Relaxed surfaces of ZnAlPd2 (Fm-3m)

Miller indices refer to the conventional cell with roughly a = 6.1 Å. A slab's termination, or an adsorbate's site, needn't be the most stable one. Unless it was free, the lattice is the bulk crystal's, which may come from another functional.

A (110) slab (7 Al, 14 Pd and 7 Zn atoms), relaxed in r2SCAN:
28
Lattice="4.2987 0 0 0 6.0793 0 0 0 27.1762" pbc="T T F"
Zn 0 0 7.051
Pd 2.149 1.542 7.248
Al 0 3.04 7.155
Pd 2.149 4.537 7.248
Al 2.149 0 9.273
Pd 0 1.51 9.324
Zn 2.149 3.04 9.315
Pd 0 4.57 9.324
Pd 2.149 1.515 11.426
Al 0 3.04 11.447
Pd 2.149 4.564 11.426
Zn 0 0 11.459
Al 2.149 0 13.588
Pd 0 1.524 13.588
Zn 2.149 3.04 13.588
Pd 0 4.556 13.588
Zn 0 0 15.717
Al 0 3.04 15.729
Pd 2.149 1.515 15.751
Pd 2.149 4.564 15.751
Al 2.149 0 17.903
Pd 0 1.51 17.852
Zn 2.149 3.04 17.861
Pd 0 4.57 17.852
Pd 2.149 1.542 19.928
Pd 2.149 4.537 19.928
Al 0 3.04 20.022
Zn 0 0 20.125

A (331) slab (16 Al, 32 Pd and 16 Zn atoms), relaxed in r2SCAN:
64
Lattice="4.2987 0 0 0 18.7378 0 0 0 25.4376" pbc="T T F"
Zn 0 18.637 7.323
Pd 0 7.744 7.7
Pd 2.149 17.183 7.696
Al 2.149 6.387 7.922
Al 0 15.717 7.86
Pd 0 4.923 8.319
Pd 2.149 14.315 8.291
Zn 2.149 3.439 8.381
Zn 0 12.803 8.427
Pd 0 1.988 8.926
Pd 2.149 11.37 8.97
Al 2.149 0.564 9.12
Al 0 9.884 9.121
Pd 2.149 8.462 9.532
Pd 0 17.753 9.694
Zn 0 6.911 10.007
Zn 2.149 16.248 10.013
Pd 2.149 5.42 10.342
Pd 0 14.796 10.331
Al 0 3.96 10.632
Al 2.149 13.301 10.599
Pd 2.149 2.49 10.949
Pd 0 11.819 10.987
Zn 0 1.016 11.349
Zn 2.149 10.346 11.321
Pd 2.149 18.283 11.649
Pd 0 8.904 11.681
Al 2.149 7.417 11.983
Al 0 16.753 12.072
Pd 0 5.936 12.405
Pd 2.149 15.256 12.397
Zn 2.149 4.45 12.728
Zn 0 13.795 12.709
Pd 0 2.988 13.041
Pd 2.149 12.308 13.032
Al 2.149 1.491 13.366
Al 0 10.828 13.455
Pd 2.149 9.341 13.757
Pd 0 18.7 13.789
Zn 0 7.898 14.117
Zn 2.149 17.229 14.088
Pd 2.149 6.425 14.45
Pd 0 15.754 14.488
Al 0 4.944 14.839
Al 2.149 14.285 14.805
Pd 2.149 3.449 15.107
Pd 0 12.825 15.096
Zn 0 1.997 15.424
Zn 2.149 11.334 15.43
Pd 2.149 0.491 15.744
Pd 0 9.782 15.905
Al 2.149 8.361 16.317
Al 0 17.681 16.318
Pd 0 6.874 16.468
Pd 2.149 16.257 16.512
Zn 2.149 5.442 17.01
Pd 0 3.93 17.147
Pd 2.149 13.322 17.118
Zn 0 14.806 17.057
Al 0 11.858 17.516
Al 2.149 2.528 17.577
Pd 0 1.062 17.742
Pd 2.149 10.501 17.738
Zn 2.149 18.346 18.115

A (111) slab (4 Al, 8 Pd and 4 Zn atoms), relaxed in r2SCAN with the first 6 atoms held:
16
Lattice="4.2987 0 0 -2.1494 3.7228 0 0 0 27.4422" pbc="T T F"
Al 2.149 1.241 11.527
Pd 0 0 12.405
Zn 0 2.482 13.282
Pd 2.149 1.241 14.16
Al 0 0 15.037
Pd 0 2.482 15.915
Pd 0 0 7.364
Al 0 2.482 7.991
Pd 2.149 1.241 8.862
Zn 0 0 9.825
Pd 0 2.482 10.657
Zn 2.149 1.241 16.751
Pd 0 0 17.607
Al 0 2.482 18.647
Pd 2.149 1.241 19.311
Zn 0 0 20.157

A (221) slab (11 Al, 22 Pd and 11 Zn atoms), relaxed in r2SCAN:
44
Lattice="4.2987 0 0 0 12.8962 0 0 0 25.4255" pbc="T T F"
Pd 2.149 4.151 7.372
Al 0 2.838 7.715
Zn 2.149 9.294 7.823
Pd 2.149 1.427 8.278
Pd 0 7.862 8.342
Zn 0 12.863 8.515
Al 2.149 6.394 8.588
Pd 0 5.051 9.136
Pd 2.149 11.501 9.202
Al 0 10.105 9.534
Zn 2.149 3.575 9.764
Pd 0 2.149 10.248
Pd 2.149 8.574 10.239
Al 2.149 0.731 10.686
Zn 0 7.131 10.775
Pd 2.149 5.742 11.202
Pd 0 12.196 11.18
Al 0 4.314 11.691
Zn 2.149 10.754 11.684
Pd 0 9.357 12.126
Pd 2.149 2.874 12.252
Zn 0 1.433 12.713
Al 2.149 7.881 12.713
Pd 2.149 12.888 13.173
Pd 0 6.405 13.299
Zn 2.149 5.008 13.742
Al 0 11.448 13.735
Pd 0 3.566 14.245
Pd 2.149 10.02 14.224
Al 2.149 2.135 14.739
Zn 0 8.631 14.651
Pd 0 0.717 15.177
Pd 2.149 7.188 15.187
Zn 2.149 12.187 15.662
Al 0 5.658 15.891
Pd 2.149 4.261 16.223
Pd 0 10.711 16.289
Al 2.149 9.368 16.837
Zn 0 2.899 16.911
Pd 2.149 1.439 17.147
Pd 0 7.9 17.084
Zn 2.149 6.468 17.602
Al 0 0.028 17.71
Pd 2.149 11.611 18.053
